Relaxed structures from a DFT study of C on N's site next to a vacancy of N in AlN (P63mc)

They can include metastable forms and reference structures, such as a clean host or a free molecule. Learned potentials proposed many of the starting structures, and made any amorphous part.

A periodic cell (Al150CN148, charge +2), relaxed in HSE06:
299
Lattice="15.5237 0 0 -7.7618 13.4439 0 0 0 14.9044" pbc="T T T"
N 4.676 4.436 1.844
N 6.258 7.177 1.844
N 0.004 1.778 1.889
N 3.105 1.795 1.892
N 6.212 1.77 1.882
N 9.314 1.789 1.894
N 12.423 1.79 1.895
N -1.542 4.485 1.901
N 1.56 4.474 1.89
N 7.761 4.482 1.891
N 10.87 4.483 1.894
N -3.112 7.18 1.888
N 0 7.176 1.893
N 9.335 7.179 1.882
N -4.656 9.863 1.891
N -1.546 9.855 1.899
N 1.547 9.856 1.893
N 4.667 9.856 1.89
N 7.76 9.857 1.892
N -6.206 12.546 1.891
N -3.108 12.544 1.891
N -0.012 12.548 1.888
N 3.106 12.537 1.901
N 6.223 12.551 1.889
Al 1.559 0.887 2.483
Al 4.655 0.887 2.48
Al 7.762 0.894 2.482
Al 10.867 0.902 2.484
Al 13.973 0.895 2.483
Al -0.024 3.535 2.486
Al 6.239 3.532 2.481
Al 3.122 3.571 2.502
Al 9.32 3.582 2.482
Al 12.414 3.581 2.484
Al -1.609 6.274 2.486
Al 7.823 6.274 2.481
Al 10.868 6.274 2.482
Al -3.112 8.971 2.484
Al -0.015 8.971 2.512
Al 6.23 8.955 2.502
Al 9.321 8.969 2.48
Al -4.658 11.652 2.482
Al -1.563 11.653 2.484
Al 1.524 11.701 2.486
Al 4.688 11.697 2.486
Al 7.773 11.65 2.483
Al 1.225 6.079 2.648
Al 4.987 6.083 2.567
Al 3.11 9.344 2.648
N 1.546 0.891 4.378
N 4.655 0.892 4.376
N 7.761 0.894 4.376
N 10.865 0.896 4.377
N 13.969 0.897 4.377
N 0.003 3.591 4.379
N 3.083 3.558 4.387
N 6.205 3.568 4.373
N 9.31 3.587 4.375
N 12.418 3.586 4.377
N -1.561 6.28 4.379
N 1.494 6.282 4.424
C 4.604 6.305 4.36
N 7.774 6.286 4.373
N 10.868 6.275 4.376
N -3.108 8.964 4.379
N -0.01 8.968 4.401
N 3.068 9.009 4.424
N 6.221 8.994 4.387
N 9.317 8.967 4.376
N 4.653 11.646 4.379
N -4.659 11.652 4.379
N -1.555 11.653 4.379
N 1.543 11.655 4.379
N 7.763 11.659 4.378
Al -0.001 1.786 4.971
Al 3.099 1.773 4.972
Al 6.207 1.784 4.97
Al 9.31 1.796 4.966
Al 12.416 1.794 4.968
Al -1.56 4.481 4.973
Al 1.558 4.454 5.017
Al 4.636 4.463 4.983
Al 7.753 4.487 4.961
Al 10.862 4.483 4.966
Al -3.12 7.176 4.974
Al -0.052 7.194 5.028
Al 3.067 7.191 5.004
Al 6.215 7.197 4.983
Al 9.32 7.176 4.97
Al -4.66 9.863 4.969
Al -1.573 9.871 4.978
Al 1.506 9.892 5.028
Al 4.683 9.867 5.017
Al 7.776 9.873 4.972
Al -6.209 12.547 4.969
Al -3.11 12.548 4.969
Al -0.013 12.558 4.974
Al 3.101 12.555 4.973
Al 6.215 12.551 4.971
N -0.003 1.795 6.864
N 3.1 1.789 6.867
N 6.207 1.79 6.864
N 9.312 1.793 6.861
N 12.417 1.794 6.863
N -1.556 4.484 6.865
N 1.548 4.489 6.897
N 4.65 4.474 6.89
N 7.758 4.483 6.858
N 10.865 4.483 6.861
N -3.109 7.172 6.867
N -0.013 7.175 6.905
N 3.07 7.19 6.907
N 6.212 7.179 6.89
N 9.314 7.173 6.864
N -4.659 9.861 6.864
N -1.559 9.862 6.871
N 1.542 9.868 6.905
N 4.648 9.859 6.897
N 7.762 9.865 6.867
N -6.212 12.549 6.864
N -3.108 12.548 6.864
N -0.004 12.55 6.867
N 3.101 12.549 6.865
N 6.206 12.548 6.864
Al 6.212 3.582 7.449
Al 9.311 3.586 7.445
Al 4.645 6.28 7.44
Al 7.766 6.273 7.449
Al 1.549 0.894 7.454
Al 4.655 0.895 7.451
Al 7.76 0.9 7.451
Al 10.864 0.902 7.452
Al 13.967 0.898 7.452
Al -0.013 3.581 7.461
Al 3.104 3.574 7.464
Al 12.412 3.584 7.452
Al -1.572 6.269 7.468
Al 1.541 6.279 7.496
Al 10.862 6.273 7.451
Al -3.113 8.965 7.456
Al -0.019 8.973 7.479
Al 3.094 8.969 7.496
Al 6.219 8.968 7.464
Al 9.314 8.965 7.451
Al -4.66 11.653 7.451
Al -1.559 11.657 7.456
Al 1.547 11.67 7.468
Al 4.654 11.664 7.461
Al 7.762 11.656 7.454
N 1.548 0.896 9.349
N 4.656 0.895 9.347
N 7.763 0.897 9.347
N 10.866 0.898 9.349
N 13.968 0.898 9.348
N 6.215 3.581 9.345
N 9.316 3.584 9.343
N 12.417 3.585 9.349
N 7.768 6.271 9.345
N 10.866 6.272 9.347
N 9.314 8.964 9.347
N -4.659 11.652 9.348
N 7.76 11.655 9.349
N -0.01 3.582 9.353
N 3.099 3.578 9.356
N -1.562 6.27 9.359
N 1.551 6.278 9.408
N 4.646 6.28 9.378
N -3.108 8.963 9.352
N -0.01 8.968 9.366
N 3.1 8.961 9.408
N 6.213 8.971 9.356
N -1.554 11.654 9.352
N 1.551 11.661 9.359
N 4.655 11.661 9.353
Al -0.004 1.787 9.935
Al 3.103 1.781 9.934
Al 6.21 1.788 9.928
Al 9.314 1.795 9.931
Al 12.417 1.794 9.934
Al -1.561 4.477 9.941
Al 1.545 4.459 9.929
Al 4.66 4.465 9.912
Al 7.767 4.478 9.926
Al 10.865 4.48 9.931
Al -3.115 7.172 9.938
Al -0.025 7.178 9.936
Al 6.225 7.175 9.912
Al 9.318 7.172 9.928
Al -4.66 9.862 9.934
Al -1.566 9.867 9.942
Al 1.533 9.877 9.936
Al 4.672 9.876 9.929
Al 7.77 9.866 9.933
Al -6.21 12.548 9.933
Al -3.109 12.548 9.934
Al -0.007 12.555 9.938
Al 3.104 12.557 9.941
Al 6.212 12.553 9.935
Al 3.105 7.17 9.97
N -0.001 1.786 11.834
N 3.104 1.784 11.83
N 6.211 1.782 11.826
N 9.316 1.792 11.831
N 12.419 1.792 11.834
N -1.553 4.48 11.84
N 1.544 4.454 11.825
N 4.664 4.454 11.814
N 7.767 4.478 11.824
N 10.868 4.48 11.831
N -3.11 7.173 11.835
N -0.027 7.179 11.832
N 6.237 7.177 11.814
N 9.324 7.174 11.826
N -4.657 9.861 11.831
N -1.559 9.862 11.839
N 1.531 9.878 11.832
N 4.676 9.879 11.825
N 7.769 9.863 11.83
N -6.208 12.547 11.83
N -3.107 12.546 11.831
N 3.105 12.549 11.84
N -0.005 12.55 11.835
N 6.214 12.552 11.834
N 3.106 7.169 11.996
Al 4.75 6.22 12.347
Al 1.553 0.89 12.415
Al 4.658 0.89 12.413
Al 7.764 0.897 12.413
Al 10.867 0.901 12.419
Al 13.97 0.897 12.416
Al -0.013 3.566 12.419
Al 3.106 3.566 12.404
Al 6.228 3.564 12.402
Al 9.319 3.582 12.414
Al 12.415 3.582 12.419
Al 1.465 6.222 12.355
Al -1.576 6.271 12.42
Al 7.789 6.268 12.402
Al 10.866 6.271 12.413
Al -3.112 8.966 12.418
Al -0.016 8.972 12.418
Al 6.226 8.971 12.404
Al 9.32 8.965 12.413
Al 3.106 9.064 12.355
Al -4.658 11.652 12.415
Al -1.559 11.655 12.418
Al 1.543 11.673 12.42
Al 4.667 11.672 12.419
Al 7.768 11.654 12.415
Al 3.113 7.165 14.179
N 1.554 0.895 14.314
N 4.658 0.895 14.312
N 7.767 0.893 14.311
N 10.869 0.894 14.319
N 13.971 0.896 14.315
N 0.003 3.584 14.322
N 3.104 3.585 14.305
N 6.221 3.576 14.298
N 9.319 3.582 14.314
N 12.422 3.584 14.319
N -1.55 6.274 14.323
N 1.533 6.26 14.29
N 4.69 6.255 14.28
N 7.775 6.268 14.298
N 10.871 6.271 14.311
N -3.103 8.964 14.317
N 0.005 8.96 14.322
N 3.107 8.986 14.29
N 6.209 8.963 14.305
N 9.316 8.963 14.312
N -1.553 11.649 14.317
N 1.553 11.649 14.323
N 4.659 11.649 14.322
N -4.657 11.651 14.312
N 7.764 11.65 14.314
Al 0.002 1.783 14.894
Al 3.107 1.785 14.897
Al 6.213 1.782 14.889
Al 9.316 1.791 14.899
Al 12.42 1.792 14.9
Al -1.554 4.478 14.899
Al 1.558 4.469 14.884
Al 4.668 4.454 14.865
Al 7.769 4.477 14.89
Al 10.868 4.48 14.899
Al -3.111 7.174 14.893
Al -0.006 7.174 14.887
Al 6.238 7.174 14.865
Al 9.325 7.172 14.889
Al -4.657 9.862 14.898
Al -1.558 9.862 14.902
Al 1.546 9.862 14.887
Al 4.671 9.86 14.884
Al 7.769 9.861 14.897
Al -6.206 12.545 14.898
Al -3.108 12.546 14.898
Al -0.006 12.551 14.893
Al 3.107 12.551 14.899
Al 6.219 12.55 14.894

A periodic cell (Al150CN148, charge +1, net moment 1 μB), relaxed in HSE06:
299
Lattice="15.5237 0 0 -7.7618 13.4439 0 0 0 14.9044" pbc="T T T"
Al 0.004 1.79 0.006
Al 3.106 1.792 0.002
Al 6.208 1.793 0.003
Al 9.311 1.797 -0.001
Al 12.417 1.796 0.01
Al -1.556 4.481 0.01
Al 1.556 4.485 0.004
Al 4.657 4.483 0.002
Al 10.865 4.482 0.006
Al -3.11 7.17 -0.001
Al 0.003 7.172 0.005
Al 3.105 7.171 0.002
Al 6.208 7.171 0.004
Al -4.658 9.86 0.003
Al -1.553 9.859 0.003
Al 1.552 9.859 0.001
Al 4.656 9.857 0.001
Al 7.76 9.857 0.002
Al -6.209 12.546 0.002
Al -3.105 12.548 0.001
Al -0.001 12.548 0.003
Al 3.104 12.544 0.005
Al 6.208 12.543 0.004
N 0.003 1.79 1.898
N 3.106 1.792 1.897
N 6.21 1.792 1.897
N 9.315 1.794 1.894
N 12.42 1.794 1.908
N -1.554 4.479 1.908
N 1.555 4.482 1.897
N 4.659 4.482 1.897
N 7.766 4.48 1.893
N 10.872 4.478 1.901
N -3.106 7.168 1.894
N 0.001 7.17 1.899
N 3.105 7.17 1.898
N 6.211 7.169 1.899
N 9.317 7.167 1.893
N -4.657 9.858 1.897
N -1.552 9.858 1.898
N 1.553 9.859 1.898
N 4.657 9.858 1.898
N 7.762 9.857 1.897
N -6.209 12.546 1.897
N -3.105 12.547 1.897
N 0.001 12.547 1.898
N 3.105 12.547 1.899
N 6.21 12.544 1.897
Al 1.558 0.892 2.483
Al 4.659 0.895 2.484
Al 7.761 0.896 2.483
Al 10.86 0.894 2.482
Al 13.978 0.89 2.478
Al 0.009 3.582 2.478
Al 3.11 3.584 2.483
Al 6.212 3.585 2.483
Al 9.313 3.586 2.489
Al 12.419 3.585 2.501
Al -1.554 6.28 2.482
Al 1.555 6.275 2.485
Al 4.659 6.274 2.485
Al 7.764 6.272 2.486
Al 10.865 6.274 2.489
Al -3.106 8.963 2.483
Al 0 8.964 2.485
Al 3.105 8.962 2.484
Al 6.21 8.961 2.485
Al 9.315 8.96 2.483
Al -4.655 11.65 2.484
Al 4.657 11.648 2.485
Al 7.765 11.647 2.483
Al -1.553 11.651 2.483
Al 1.551 11.65 2.485
N 1.559 0.892 4.38
N 4.659 0.895 4.38
N 7.761 0.895 4.38
N 10.862 0.891 4.382
N 13.985 0.884 4.375
N 0.018 3.579 4.375
N 3.11 3.583 4.38
N 6.21 3.583 4.379
N 9.312 3.582 4.381
N 12.436 3.575 4.414
N -1.55 6.28 4.382
N 1.554 6.274 4.384
N 4.658 6.274 4.383
N 7.765 6.272 4.385
N 10.868 6.277 4.381
N -3.104 8.964 4.38
N 0.001 8.964 4.383
N 3.105 8.962 4.382
N 6.21 8.961 4.383
N 9.316 8.962 4.379
N 1.552 11.65 4.383
N 4.658 11.65 4.384
N 7.766 11.647 4.379
N -4.655 11.65 4.38
N -1.553 11.651 4.379
Al 12.427 1.756 4.93
Al -1.517 4.492 4.93
Al 0.011 1.786 4.958
Al 3.11 1.791 4.964
Al 6.209 1.792 4.966
Al 9.307 1.794 4.973
Al 1.567 4.482 4.963
Al 4.661 4.481 4.965
Al 7.76 4.479 4.975
Al 10.854 4.488 5.003
Al -3.11 7.175 4.973
Al 0.005 7.176 4.967
Al 3.108 7.171 4.967
Al 6.212 7.168 4.969
Al 9.315 7.172 4.975
Al -4.657 9.859 4.966
Al -1.553 9.861 4.965
Al 1.553 9.858 4.966
Al 4.658 9.855 4.967
Al 7.764 9.855 4.965
Al -6.205 12.543 4.964
Al -3.104 12.547 4.965
Al -0.003 12.547 4.965
Al 3.102 12.54 4.967
Al 6.216 12.534 4.963
N 12.449 1.744 6.852
N 0.01 1.787 6.863
N 3.106 1.791 6.865
N 6.202 1.789 6.867
N 9.291 1.763 6.87
N -1.495 4.48 6.852
N 1.564 4.481 6.864
N 4.649 4.482 6.863
N 7.728 4.476 6.871
N -3.091 7.204 6.87
N 0 7.17 6.869
N 3.104 7.171 6.866
N 6.209 7.17 6.869
N 9.302 7.202 6.871
N -4.658 9.867 6.867
N -1.549 9.867 6.864
N 1.553 9.858 6.865
N 4.656 9.859 6.866
N 7.757 9.865 6.863
N -6.208 12.547 6.865
N -3.106 12.548 6.864
N -0.005 12.54 6.864
N 3.105 12.548 6.869
N 6.215 12.537 6.864
C 10.863 4.483 6.993
Al 12.458 3.562 7.126
Al 1.563 0.89 7.448
Al 4.655 0.893 7.45
Al 10.855 0.9 7.431
Al 13.997 0.874 7.434
Al 0.032 3.574 7.434
Al 3.111 3.582 7.446
Al -1.562 6.281 7.431
Al 1.555 6.275 7.445
Al 4.658 6.274 7.448
Al 7.766 6.271 7.449
Al -0.002 8.967 7.444
Al 3.104 8.963 7.448
Al 6.21 8.962 7.448
Al 4.657 11.648 7.445
Al 7.767 11.647 7.446
Al -4.655 11.654 7.45
Al -1.555 11.653 7.45
Al 1.547 11.65 7.444
Al 7.746 0.881 7.451
Al 6.192 3.582 7.45
Al 9.269 3.558 7.467
Al 10.867 6.326 7.467
Al -3.1 8.984 7.451
Al 9.308 8.979 7.45
N 1.55 0.897 9.349
N 4.652 0.894 9.349
N 10.859 0.906 9.342
N 13.979 0.897 9.342
N 0.003 3.577 9.342
N 3.101 3.58 9.347
N -1.565 6.275 9.341
N 1.546 6.272 9.349
N 4.651 6.273 9.349
N -0.005 8.968 9.346
N 3.101 8.965 9.348
N 6.207 8.967 9.349
N -4.658 11.656 9.349
N -1.556 11.653 9.349
N 1.545 11.652 9.346
N 4.655 11.658 9.349
N 7.764 11.656 9.347
N 7.751 0.888 9.353
N 6.187 3.58 9.351
N 9.248 3.56 9.382
N 7.758 6.276 9.355
N 10.855 6.343 9.382
N -3.103 8.975 9.353
N 9.307 8.985 9.351
Al 0.013 1.785 9.945
Al 3.107 1.789 9.937
Al 6.2 1.789 9.938
Al 1.578 4.486 9.938
Al 4.648 4.483 9.938
Al 7.712 4.487 9.949
Al 10.702 4.576 9.868
Al 0.011 7.192 9.933
Al 3.105 7.174 9.934
Al 6.202 7.174 9.934
Al 9.284 7.21 9.949
Al -4.659 9.868 9.938
Al -1.554 9.868 9.939
Al 1.55 9.86 9.934
Al 4.654 9.857 9.934
Al 7.755 9.865 9.938
Al -6.206 12.547 9.937
Al -3.106 12.548 9.937
Al -0.009 12.544 9.939
Al 3.092 12.527 9.933
Al 6.218 12.523 9.938
Al 12.419 1.616 9.99
Al 9.287 1.781 9.952
Al -1.4 4.569 9.99
Al -3.108 7.199 9.952
N -0.002 1.793 11.836
N 3.102 1.794 11.834
N 6.207 1.793 11.835
N 9.313 1.784 11.841
N 12.419 1.795 11.828
N -1.555 4.48 11.828
N 1.546 4.48 11.832
N 4.651 4.483 11.835
N 7.752 4.486 11.841
N 10.875 4.476 11.758
N -3.099 7.175 11.841
N -0.005 7.168 11.828
N 3.1 7.171 11.831
N 6.203 7.173 11.832
N 9.305 7.175 11.841
N -4.659 9.86 11.835
N -1.552 9.86 11.835
N 1.551 9.86 11.831
N 4.654 9.862 11.831
N 7.757 9.863 11.835
N -6.212 12.549 11.834
N -3.106 12.548 11.835
N -0.001 12.547 11.835
N 3.104 12.552 11.828
N 6.207 12.554 11.832
Al 1.559 0.892 12.424
Al 4.656 0.895 12.422
Al 7.752 0.892 12.426
Al 10.848 0.888 12.438
Al 13.986 0.89 12.44
Al 0.013 3.575 12.44
Al 3.106 3.584 12.424
Al 6.202 3.584 12.427
Al 9.306 3.582 12.404
Al 12.407 3.592 12.411
Al -1.554 6.293 12.438
Al 1.553 6.277 12.423
Al 4.654 6.276 12.422
Al 7.752 6.279 12.427
Al 10.865 6.282 12.404
Al -3.106 8.972 12.426
Al -0.001 8.967 12.422
Al 3.103 8.963 12.421
Al 6.206 8.964 12.422
Al 9.311 8.969 12.427
Al 1.548 11.65 12.422
Al 4.655 11.649 12.423
Al -4.657 11.653 12.422
Al -1.555 11.652 12.424
Al 7.763 11.651 12.424
N 1.551 0.897 14.318
N 4.656 0.896 14.318
N 7.762 0.897 14.32
N 10.87 0.898 14.322
N 13.968 0.899 14.324
N -0.004 3.586 14.324
N 3.102 3.585 14.318
N 6.209 3.585 14.32
N 9.322 3.589 14.302
N 12.416 3.586 14.301
N -1.552 6.27 14.322
N 1.551 6.274 14.317
N 4.656 6.275 14.318
N 7.759 6.275 14.319
N 10.867 6.265 14.302
N -3.106 8.962 14.32
N -0.001 8.961 14.317
N 3.104 8.963 14.317
N 6.208 8.963 14.318
N 9.314 8.963 14.32
N -4.658 11.652 14.318
N -1.552 11.651 14.319
N 1.553 11.652 14.317
N 4.656 11.652 14.317
N 7.76 11.653 14.318
Al 7.762 4.483 14.901
Al 9.313 7.169 14.901

A periodic cell (Al150CN148), relaxed in HSE06:
299
Lattice="15.5237 0 0 -7.7618 13.4439 0 0 0 14.9044" pbc="T T T"
Al 0 1.792 0.001
Al 3.105 1.793 0.001
Al 6.209 1.793 0.001
Al 12.417 1.795 0
Al -1.555 4.481 0
Al 1.552 4.482 0.001
Al 4.657 4.482 0.001
Al -0.001 7.17 0.002
Al 3.104 7.17 0.001
Al 6.209 7.17 0.002
Al -4.658 9.859 0.001
Al -1.553 9.858 0.001
Al 1.552 9.859 0.001
Al 4.656 9.859 0.001
Al 7.761 9.858 0.001
Al -6.21 12.547 0.001
Al -3.105 12.547 0.001
Al 0 12.548 0.001
Al 3.104 12.548 0.002
Al 6.208 12.547 0.001
N 0 1.792 1.897
N 3.105 1.792 1.898
N 6.209 1.792 1.897
N 9.315 1.792 1.889
N 12.419 1.792 1.895
N -1.552 4.481 1.895
N 1.552 4.481 1.897
N 4.657 4.482 1.898
N 7.762 4.481 1.888
N 10.868 4.48 1.887
N -3.104 7.169 1.889
N -0.001 7.169 1.899
N 3.104 7.17 1.899
N 6.21 7.17 1.899
N 9.314 7.169 1.888
N -4.657 9.858 1.897
N -1.552 9.858 1.898
N 1.552 9.859 1.898
N 4.657 9.859 1.899
N 7.761 9.858 1.898
N -6.21 12.547 1.898
N -3.105 12.547 1.898
N 0 12.547 1.898
N 3.105 12.548 1.899
N 6.209 12.547 1.897
Al 1.554 0.895 2.483
Al 4.658 0.896 2.484
Al 7.763 0.898 2.483
Al 10.864 0.898 2.484
Al 13.972 0.895 2.482
Al 0.001 3.585 2.482
Al 3.106 3.585 2.484
Al 6.213 3.586 2.483
Al 9.315 3.586 2.483
Al 12.417 3.586 2.485
Al -1.556 6.274 2.484
Al 1.552 6.274 2.486
Al 4.658 6.274 2.486
Al 7.765 6.272 2.484
Al 10.866 6.272 2.483
Al -3.106 8.96 2.483
Al -0.001 8.962 2.486
Al 3.104 8.962 2.485
Al 6.21 8.961 2.486
Al 9.315 8.959 2.483
Al -4.657 11.65 2.484
Al 7.762 11.65 2.484
Al -1.553 11.651 2.484
Al 1.552 11.652 2.486
Al 4.656 11.651 2.486
N 1.555 0.894 4.381
N 4.657 0.895 4.381
N 7.761 0.895 4.379
N 10.866 0.897 4.385
N 13.976 0.891 4.38
N 0.007 3.583 4.38
N 3.106 3.584 4.381
N 6.209 3.584 4.38
N 9.309 3.581 4.367
N 12.432 3.577 4.375
N -1.554 6.273 4.385
N 1.552 6.274 4.384
N 4.657 6.274 4.383
N 7.764 6.272 4.383
N 10.867 6.28 4.367
N -3.104 8.964 4.379
N 0 8.962 4.384
N 3.104 8.963 4.383
N 6.209 8.962 4.383
N 9.314 8.963 4.379
N -4.656 11.651 4.381
N -1.553 11.651 4.38
N 1.553 11.651 4.384
N 4.657 11.651 4.384
N 7.763 11.65 4.381
Al 0.004 1.79 4.964
Al 3.107 1.792 4.967
Al 6.21 1.793 4.967
Al 9.31 1.799 4.973
Al 12.423 1.787 4.956
Al -1.546 4.48 4.956
Al 1.557 4.481 4.967
Al 4.66 4.48 4.968
Al 7.766 4.477 4.975
Al 10.865 4.482 5.005
Al -3.113 7.17 4.974
Al -0.002 7.17 4.97
Al 3.106 7.17 4.969
Al 6.213 7.167 4.971
Al 9.32 7.168 4.975
Al -4.657 9.857 4.967
Al -1.554 9.859 4.967
Al 1.552 9.859 4.969
Al 4.657 9.858 4.969
Al 7.763 9.857 4.968
Al -6.208 12.545 4.966
Al -3.104 12.547 4.967
Al -0.001 12.549 4.967
Al 3.104 12.549 4.97
Al 6.212 12.543 4.967
N 0.01 1.786 6.865
N 3.105 1.792 6.866
N 6.202 1.788 6.867
N 9.29 1.765 6.869
N 12.447 1.76 6.872
N -1.51 4.473 6.872
N 1.561 4.48 6.866
N 4.648 4.481 6.866
N 7.728 4.475 6.871
N -3.093 7.204 6.869
N -0.003 7.167 6.87
N 3.103 7.17 6.867
N 6.209 7.17 6.869
N 9.302 7.202 6.871
N -4.658 9.867 6.867
N -1.549 9.866 6.865
N 1.552 9.859 6.868
N 4.656 9.859 6.867
N 7.757 9.866 6.866
N -6.209 12.547 6.866
N -3.106 12.548 6.866
N -0.005 12.54 6.865
N 6.214 12.541 6.866
N 3.105 12.55 6.87
C 10.867 4.481 6.951
Al 12.443 3.571 7.324
Al 10.858 0.907 7.442
Al 13.991 0.881 7.448
Al 0.023 3.575 7.448
Al -1.566 6.275 7.442
Al 1.552 6.273 7.449
Al 7.77 6.268 7.448
Al -0.003 8.963 7.449
Al 1.55 11.653 7.449
Al 4.657 11.652 7.449
Al 1.56 0.892 7.451
Al 4.655 0.894 7.452
Al 7.75 0.885 7.453
Al 3.107 3.583 7.451
Al 6.196 3.582 7.453
Al 9.288 3.569 7.464
Al 4.658 6.273 7.45
Al 10.867 6.303 7.464
Al -3.101 8.978 7.453
Al 3.104 8.963 7.451
Al 6.21 8.962 7.45
Al 9.31 8.975 7.453
Al 7.764 11.65 7.451
Al -4.656 11.653 7.452
Al -1.554 11.652 7.452
N 10.872 0.917 9.347
N 13.975 0.903 9.35
N -0.004 3.578 9.349
N -1.568 6.258 9.347
N 1.548 6.271 9.35
N 4.657 11.656 9.35
N 1.553 0.896 9.35
N 4.654 0.895 9.351
N 7.754 0.889 9.354
N 3.099 3.583 9.351
N 6.196 3.582 9.354
N 9.278 3.563 9.382
N 4.653 6.274 9.35
N 7.76 6.274 9.353
N 10.867 6.316 9.382
N -3.102 8.972 9.354
N -0.004 8.96 9.35
N 3.102 8.964 9.35
N 6.207 8.966 9.35
N 9.31 8.975 9.354
N -4.658 11.654 9.351
N -1.554 11.652 9.351
N 1.553 11.655 9.35
N 7.76 11.657 9.351
Al 0.008 1.788 9.941
Al 3.106 1.791 9.938
Al 6.205 1.791 9.938
Al 9.3 1.785 9.946
Al 12.427 1.776 9.941
Al -1.534 4.482 9.941
Al 1.555 4.483 9.939
Al 4.651 4.482 9.938
Al 7.741 4.484 9.944
Al 10.82 4.508 9.851
Al -3.105 7.186 9.946
Al -0.002 7.168 9.933
Al 3.102 7.171 9.935
Al 6.206 7.171 9.933
Al 9.301 7.186 9.944
Al -4.658 9.863 9.938
Al -1.553 9.863 9.939
Al 1.551 9.859 9.935
Al 4.655 9.86 9.935
Al 7.758 9.863 9.938
Al -6.208 12.547 9.938
Al -3.105 12.548 9.938
Al -0.004 12.545 9.939
Al 6.209 12.544 9.939
Al 3.105 12.55 9.933
N 0 1.792 11.835
N 3.103 1.793 11.835
N 6.207 1.792 11.836
N 9.312 1.784 11.839
N 12.42 1.798 11.823
N -1.557 4.477 11.823
N 1.548 4.481 11.834
N 4.652 4.482 11.836
N 7.754 4.485 11.839
N 10.874 4.477 11.776
N -3.099 7.175 11.839
N -0.003 7.168 11.83
N 3.101 7.171 11.833
N 6.204 7.173 11.832
N 9.306 7.174 11.839
N -4.658 9.86 11.836
N -1.552 9.86 11.836
N 1.551 9.859 11.833
N 4.655 9.861 11.833
N 7.758 9.862 11.836
N -6.211 12.548 11.835
N -3.105 12.548 11.836
N -0.001 12.546 11.836
N 3.105 12.55 11.83
N 6.207 12.551 11.834
Al 1.555 0.895 12.423
Al 4.656 0.896 12.422
Al 7.757 0.894 12.423
Al 10.862 0.894 12.421
Al 13.975 0.896 12.423
Al 0.002 3.581 12.423
Al 3.103 3.585 12.423
Al 6.205 3.585 12.423
Al 9.314 3.586 12.397
Al 12.41 3.59 12.408
Al -1.553 6.278 12.421
Al 1.551 6.275 12.421
Al 4.655 6.275 12.421
Al 7.756 6.277 12.422
Al 10.866 6.273 12.397
Al -3.105 8.967 12.423
Al -0.001 8.963 12.42
Al 3.103 8.963 12.42
Al 6.207 8.963 12.421
Al 9.312 8.966 12.423
Al -4.657 11.652 12.422
Al -1.553 11.651 12.423
Al 1.551 11.651 12.42
Al 4.655 11.651 12.421
Al 7.761 11.652 12.423
N 1.551 0.896 14.319
N 4.656 0.896 14.319
N 7.761 0.896 14.318
N 10.869 0.896 14.314
N 13.97 0.898 14.316
N -0.003 3.585 14.316
N 3.103 3.585 14.319
N 6.207 3.584 14.318
N 9.318 3.587 14.299
N 12.417 3.586 14.304
N -1.552 6.271 14.314
N 1.551 6.274 14.318
N 4.655 6.275 14.318
N 7.758 6.275 14.316
N 10.866 6.269 14.299
N -3.105 8.963 14.318
N 0 8.961 14.317
N 3.104 8.963 14.318
N 6.208 8.963 14.318
N 9.313 8.964 14.318
N -4.658 11.652 14.319
N -1.553 11.651 14.32
N 1.553 11.652 14.317
N 4.656 11.652 14.318
N 7.76 11.652 14.319
Al 9.314 1.796 14.897
Al 7.763 4.482 14.897
Al 10.865 4.482 14.899
Al -3.108 7.168 14.897
Al 9.314 7.168 14.897
